Relaxed structures: LaLuO3/Ba0.5Sr0.5Hf0.25Ti0.75O3 on YLuO3(001)

Each layer is strained to the substrate's lattice, and an alloy is one ordered cell. In a superlattice, the layers' middles were held while the interfaces relaxed.

Bulk LaLuO3, strained in its (001) plane, started from a⁻a⁻c⁺ tilts (LaLuO3), relaxed in r2SCAN:
{"group": "Pnma", "cell": {"a": 5.754, "b": 8.594, "c": 5.754}, "sites": [["La", "4c", 0.0445, 0.75, 0.4841], ["Lu", "4a", 0, 0, 0], ["O", "4c", 0.0417, 0.25, 0.1145], ["O", "8d", 0.1965, 0.0658, 0.6966]]}

Bulk LaLuO3, strained in its (001) plane, started from a⁻a⁻c⁻ tilts (LaLuO3), relaxed in r2SCAN:
{"group": "Imma", "cell": {"a": 5.754, "b": 8.672, "c": 5.754}, "sites": [["La", "4e", 0, 0.25, 0.0251], ["Lu", "4b", 0, 0, 0.5], ["O", "4e", 0, 0.25, 0.623], ["O", "8g", 0.25, 0.0765, 0.25]]}

A superlattice of the two layers (5 Ba, 3 Hf, 13 La, 13 Lu, 72 O, 6 Sr and 8 Ti atoms), relaxed in r2SCAN:
120
Lattice="5.754 0 0 0 5.754 0 0.0001 0 49.7111" pbc="T T T"
O 4.809 3.933 0.181
O 0.127 0.11 1.991
O 2.638 2.863 2.095
Ba 2.917 5.719 2.053
Sr 0.079 2.839 2.173
O 4.283 1.494 3.929
O 4.277 4.256 3.902
Ti 0.154 0 3.96
Ti 3.019 2.861 3.97
O 1.328 4.324 4.023
O 1.37 1.409 4.07
Sr 0.071 2.878 5.947
O 2.857 2.888 5.943
Ba 2.913 5.747 5.926
O 5.672 5.747 5.877
Hf 0 0 7.92
O 1.458 1.496 7.919
O 4.296 1.496 7.92
Ti 2.877 2.877 7.92
O 1.458 4.258 7.92
O 4.296 4.258 7.92
Ba 2.877 0 9.938
O 2.877 2.877 9.92
O 0 0.001 9.97
Sr 0 2.877 9.96
Ti 0 0 11.88
O 1.417 1.464 11.88
O 4.337 1.464 11.88
Ti 2.877 2.877 11.88
O 1.417 4.29 11.879
O 4.337 4.29 11.879
Ba 2.877 0 13.822
Sr 0 2.877 13.8
O 2.877 2.877 13.839
O 0 5.753 13.79
O 1.454 1.483 15.807
O 1.435 4.242 15.791
Hf 5.744 0.017 15.857
O 4.304 1.505 15.903
Ti 2.841 2.898 15.857
O 4.276 4.264 15.89
Ba 2.852 0.047 17.846
Sr 0.014 2.943 17.798
O 2.711 2.871 17.843
O 0.129 5.677 17.913
O 4.34 1.388 19.642
O 4.385 4.215 19.632
Ti 2.969 3.066 19.832
Ti 5.697 0.174 19.855
O 1.366 1.408 20.025
O 1.613 4.346 20.059
O 3.276 2.723 21.682
Sr 0.05 3.058 21.695
O 5.309 5.632 21.703
La 2.833 0.257 21.784
O 1.165 1.737 23.367
O 1.897 4.734 23.417
Lu 2.85 2.884 23.909
Lu 0.073 5.745 23.908
O 4.025 1.117 24.332
O 4.66 3.996 24.419
O 0.673 0.238 26.049
La 5.669 2.628 26.019
O 2.232 3.124 26.041
La 2.999 5.509 25.986
O 4.035 1.156 27.576
O 4.617 4.028 27.599
Lu 0.006 0.005 28.196
Lu 2.889 2.883 28.198
O 1.154 1.735 28.784
O 1.734 4.608 28.791
La 2.78 0.254 30.364
O 3.544 2.634 30.357
La 0.104 3.133 30.36
O 5.093 5.514 30.357
O 1.131 1.746 31.957
O 1.746 4.623 31.957
Lu 0 0 32.523
Lu 2.877 2.877 32.523
O 4.008 1.13 33.088
O 4.623 4.007 33.088
O 0.659 0.24 34.671
La 5.663 2.621 34.671
O 2.218 3.117 34.671
La 2.968 5.498 34.671
O 4.008 1.13 36.254
O 4.623 4.007 36.254
Lu 0 0 36.82
Lu 2.877 2.877 36.82
O 1.131 1.746 37.385
O 1.746 4.623 37.385
La 2.786 0.256 38.968
O 3.536 2.637 38.968
La 0.091 3.133 38.968
O 5.095 5.514 38.968
O 1.137 1.744 40.542
O 1.745 4.62 40.541
Lu 0.006 0.001 41.107
Lu 2.879 2.878 41.106
O 4.021 1.14 41.68
O 4.622 4.014 41.673
O 0.676 0.245 43.246
La 5.662 2.621 43.246
O 2.212 3.12 43.237
La 2.986 5.497 43.257
O 4.022 1.124 44.85
O 4.627 4.013 44.821
Lu 2.869 2.879 45.373
Lu 0.036 5.744 45.375
O 1.763 4.623 45.949
O 1.148 1.733 45.979
La 2.828 0.265 47.536
O 3.505 2.701 47.48
O 5.202 5.53 47.541
La 0.082 3.1 47.576
O 1.175 1.632 49.195
O 1.686 4.611 49.161
Lu 2.96 2.908 49.625
Hf 5.712 5.752 49.605
O 3.995 1.017 49.702
